Relaxed surfaces of Ti2Ni3Si (P63/mmc)

Miller indices refer to the conventional cell with roughly a = 4.8 Å, c = 7.5 Å. A slab's termination, or an adsorbate's site, needn't be the most stable one. Unless it was free, the lattice is the bulk crystal's, which may come from another functional.

A (10-12) slab with O added as an adsorbate (Ni48OSi16Ti32, net moment 21.7 μB), relaxed in r2SCAN with the first 48 atoms held:
97
Lattice="9.5884 0 0 0 11.1638 0 0 0 25.5655" pbc="T T F"
Ti 0 2.663 6.412
Ti 4.794 2.663 6.412
Ni 1.181 0.256 6.633
Ni 3.614 0.256 6.633
Ni 5.975 0.256 6.633
Ni 8.408 0.256 6.633
Ti 2.397 8.964 6.966
Ti 7.191 8.964 6.966
Ni 0 5.304 7.065
Ni 4.794 5.304 7.065
Si 0 7.485 7.27
Si 4.794 7.485 7.27
Si 2.397 1.965 7.408
Si 7.191 1.965 7.408
Ni 0 9.739 7.737
Ni 4.794 9.739 7.737
Ti 2.397 6.015 7.946
Ti 7.191 6.015 7.946
Ni 1.184 3.701 8.305
Ni 3.61 3.701 8.305
Ni 5.978 3.701 8.305
Ni 8.405 3.701 8.305
Ti 0 1.161 8.679
Ti 4.794 1.161 8.679
Ti 2.397 10.696 8.897
Ti 7.191 10.696 8.897
Ni 1.217 8.183 9.181
Ni 3.577 8.183 9.181
Ni 6.011 8.183 9.181
Ni 8.371 8.183 9.181
Ti 0 5.777 9.596
Ti 4.794 5.777 9.596
Ni 2.397 2.116 9.733
Ni 7.191 2.116 9.733
Si 0 9.941 10.123
Si 4.794 9.941 10.123
Si 2.397 4.396 10.187
Si 7.191 4.396 10.187
Ni 2.397 6.688 10.576
Ni 7.191 6.688 10.576
Ti 0 3.094 10.716
Ti 4.794 3.094 10.716
Ni 1.216 0.557 11.052
Ni 3.579 0.557 11.052
Ni 6.01 0.557 11.052
Ni 8.373 0.557 11.052
Ti 2.397 9.218 11.362
Ti 7.191 9.218 11.362
Ti 0 7.638 11.698
Ti 4.794 7.638 11.698
Ni 1.181 5.138 12.013
Ni 3.613 5.138 12.013
Ni 5.975 5.138 12.014
Ni 8.407 5.138 12.014
Ti 2.397 2.587 12.345
Ti 7.191 2.595 12.34
Ni -0.001 10.172 12.485
Ni 4.795 10.172 12.485
Si 0.001 1.296 12.885
Si 4.793 1.296 12.885
Si 2.397 6.92 12.94
Si 7.191 6.916 12.942
Ni 0.005 3.583 13.337
Ni 4.789 3.583 13.337
Ti 2.397 11.09 13.506
Ti 7.191 11.088 13.475
Ni 1.178 8.678 13.874
Ni 3.616 8.678 13.874
Ni 5.975 8.674 13.879
Ni 8.408 8.674 13.878
Ti 4.8 6.166 14.169
Ti 9.583 6.166 14.169
Ti 7.191 4.525 14.386
Ti 2.397 4.578 14.366
Ni 1.228 1.993 14.747
Ni 3.566 1.993 14.747
Ni 6.005 2 14.757
Ni 8.377 2 14.758
Ti 0.018 10.827 15.122
Ti 4.776 10.827 15.122
Ni 2.397 7.132 15.318
Ni 7.191 7.125 15.332
Si 0.013 3.719 15.664
Si 4.781 3.719 15.664
Si 2.397 9.414 15.748
Si 7.191 9.372 15.789
Ni 7.191 0.387 15.98
Ti 0.019 7.906 16.098
Ti 4.775 7.906 16.098
Ni 2.397 0.406 16.198
Ni 1.219 5.44 16.418
Ni 3.575 5.44 16.418
Ni 6.012 5.432 16.419
Ni 8.371 5.432 16.419
Ti 7.191 3.024 16.653
Ti 2.397 2.909 16.798
O 2.397 1.503 17.772

A (10-12) slab with O added as an adsorbate (Ni48OSi16Ti32, net moment 20.9 μB), relaxed in r2SCAN with the first 48 atoms held:
97
Lattice="9.5884 0 0 0 11.1638 0 0 0 25.5655" pbc="T T F"
Ti 0 2.663 6.412
Ti 4.794 2.663 6.412
Ni 1.181 0.256 6.633
Ni 3.614 0.256 6.633
Ni 5.975 0.256 6.633
Ni 8.408 0.256 6.633
Ti 2.397 8.964 6.966
Ti 7.191 8.964 6.966
Ni 0 5.304 7.065
Ni 4.794 5.304 7.065
Si 0 7.485 7.27
Si 4.794 7.485 7.27
Si 2.397 1.965 7.408
Si 7.191 1.965 7.408
Ni 0 9.739 7.737
Ni 4.794 9.739 7.737
Ti 2.397 6.015 7.946
Ti 7.191 6.015 7.946
Ni 1.184 3.701 8.305
Ni 3.61 3.701 8.305
Ni 5.978 3.701 8.305
Ni 8.405 3.701 8.305
Ti 0 1.161 8.679
Ti 4.794 1.161 8.679
Ti 2.397 10.696 8.897
Ti 7.191 10.696 8.897
Ni 1.217 8.183 9.181
Ni 3.577 8.183 9.181
Ni 6.011 8.183 9.181
Ni 8.371 8.183 9.181
Ti 0 5.777 9.596
Ti 4.794 5.777 9.596
Ni 2.397 2.116 9.733
Ni 7.191 2.116 9.733
Si 0 9.941 10.123
Si 4.794 9.941 10.123
Si 2.397 4.396 10.187
Si 7.191 4.396 10.187
Ni 2.397 6.688 10.576
Ni 7.191 6.688 10.576
Ti 0 3.094 10.716
Ti 4.794 3.094 10.716
Ni 1.216 0.557 11.052
Ni 3.579 0.557 11.052
Ni 6.01 0.557 11.052
Ni 8.373 0.557 11.052
Ti 2.397 9.218 11.362
Ti 7.191 9.218 11.362
Ti 4.794 7.605 11.638
Ti 0 7.651 11.722
Ni 1.183 5.138 12.017
Ni 3.609 5.147 12.009
Ni 5.98 5.147 12.009
Ni 8.405 5.138 12.017
Ti 2.387 2.591 12.343
Ti 7.202 2.591 12.343
Ni 0 10.174 12.499
Ni 4.794 10.183 12.476
Si 0 1.289 12.904
Si 4.794 1.305 12.874
Si 2.385 6.925 12.945
Si 7.203 6.925 12.945
Ni 0 3.572 13.341
Ni 4.794 3.6 13.309
Ti 2.364 11.08 13.509
Ti 7.224 11.08 13.509
Ni 3.626 8.651 13.811
Ni 5.962 8.651 13.811
Ni 1.174 8.701 13.93
Ni 8.414 8.701 13.93
Ti 0 6.085 14.132
Ti 4.794 6.197 14.16
Ti 2.402 4.529 14.384
Ti 7.186 4.529 14.384
Ni 3.581 2.047 14.733
Ni 6.007 2.047 14.733
Ni 1.211 1.978 14.784
Ni 8.378 1.978 14.784
Ti 4.794 10.869 15.097
Ni 2.371 7.149 15.336
Ni 7.218 7.149 15.336
Ti 0 10.763 15.358
Si 4.794 3.764 15.645
Si 0 3.725 15.672
Si 2.593 9.382 15.721
Si 6.996 9.382 15.721
Ni 2.497 0.396 15.976
Ni 7.091 0.396 15.976
Ti 4.794 7.872 16.139
Ti 0 8.031 16.171
Ni 1.209 5.461 16.417
Ni 3.576 5.466 16.421
Ni 6.013 5.466 16.421
Ni 8.379 5.461 16.417
Ti 2.408 3.056 16.652
Ti 7.181 3.056 16.652
O 0 9.685 16.896

A (10-12) slab with O added as an adsorbate (Ni48OSi16Ti32, net moment 22.4 μB), relaxed in r2SCAN with the first 48 atoms held:
97
Lattice="9.5884 0 0 0 11.1638 0 0 0 25.5655" pbc="T T F"
Ti 0 2.663 6.412
Ti 4.794 2.663 6.412
Ni 1.181 0.256 6.633
Ni 3.614 0.256 6.633
Ni 5.975 0.256 6.633
Ni 8.408 0.256 6.633
Ti 2.397 8.964 6.966
Ti 7.191 8.964 6.966
Ni 0 5.304 7.065
Ni 4.794 5.304 7.065
Si 0 7.485 7.27
Si 4.794 7.485 7.27
Si 2.397 1.965 7.408
Si 7.191 1.965 7.408
Ni 0 9.739 7.737
Ni 4.794 9.739 7.737
Ti 2.397 6.015 7.946
Ti 7.191 6.015 7.946
Ni 1.184 3.701 8.305
Ni 3.61 3.701 8.305
Ni 5.978 3.701 8.305
Ni 8.405 3.701 8.305
Ti 0 1.161 8.679
Ti 4.794 1.161 8.679
Ti 2.397 10.696 8.897
Ti 7.191 10.696 8.897
Ni 1.217 8.183 9.181
Ni 3.577 8.183 9.181
Ni 6.011 8.183 9.181
Ni 8.371 8.183 9.181
Ti 0 5.777 9.596
Ti 4.794 5.777 9.596
Ni 2.397 2.116 9.733
Ni 7.191 2.116 9.733
Si 0 9.941 10.123
Si 4.794 9.941 10.123
Si 2.397 4.396 10.187
Si 7.191 4.396 10.187
Ni 2.397 6.688 10.576
Ni 7.191 6.688 10.576
Ti 0 3.094 10.716
Ti 4.794 3.094 10.716
Ni 1.216 0.557 11.052
Ni 3.579 0.557 11.052
Ni 6.01 0.557 11.052
Ni 8.373 0.557 11.052
Ti 2.397 9.218 11.362
Ti 7.191 9.218 11.362
Ti 0 7.64 11.692
Ti 4.794 7.641 11.701
Ni 1.182 5.142 12.008
Ni 3.613 5.14 12.015
Ni 5.976 5.14 12.015
Ni 8.406 5.142 12.008
Ti 2.402 2.611 12.351
Ti 7.187 2.611 12.351
Ni 0 10.173 12.487
Ni 4.794 10.172 12.49
Si 0 1.305 12.877
Si 4.794 1.302 12.883
Si 2.392 6.917 12.938
Si 7.196 6.917 12.938
Ni 0 3.586 13.319
Ni 4.794 3.585 13.339
Ti 2.395 11.088 13.464
Ti 7.193 11.088 13.464
Ni 1.178 8.679 13.878
Ni 3.613 8.672 13.88
Ni 5.976 8.672 13.88
Ni 8.41 8.679 13.878
Ti 0 6.179 14.151
Ti 4.794 6.163 14.167
Ti 2.377 4.554 14.41
Ti 7.212 4.554 14.41
Ni 1.214 2.01 14.756
Ni 3.578 1.995 14.764
Ni 6.01 1.995 14.764
Ni 8.374 2.01 14.756
Ti 4.794 10.834 15.115
Ti 0 10.866 15.093
Ni 2.394 7.097 15.3
Ni 7.194 7.097 15.3
Si 0 3.778 15.612
Si 4.794 3.72 15.667
Si 2.392 9.365 15.78
Si 7.196 9.365 15.78
Ni 2.383 0.386 15.987
Ni 7.205 0.386 15.987
Ti 4.794 7.91 16.104
Ti 0 7.932 16.287
Ni 3.593 5.443 16.434
Ni 5.995 5.443 16.434
Ti 2.371 3.082 16.645
Ti 7.217 3.082 16.645
Ni 1.202 5.426 16.59
Ni 8.386 5.426 16.59
O 0 6.633 17.515
